Relaxed structures: KNa2Au3AsP

The P and As atoms of KNa2Au3AsP were arranged in different patterns on the sites that they share. All patterns used one cell of 24 atoms with 6 of these sites, and the atoms and the lattice relaxed.

KNa2Au3AsP (Cm), R3m order, relaxed in PBEsol (VASP):
{"group": "Cm", "cell": {"a": 9.997, "b": 5.768, "c": 7.201, "beta": 117.51}, "sites": [["As", "2a", 0.2369, 0.5, 0.2098], ["Au", "2a", 0.0024, 0, 0.5084], ["Au", "4b", 0.253, 0.2505, 0.5085], ["K", "2a", 0.0006, 0, 0.0017], ["Na", "2a", 0.0826, 0.5, 0.7473], ["Na", "2a", 0.4124, 0, 0.2377], ["P", "2a", 0.259, 0, 0.7781]]}
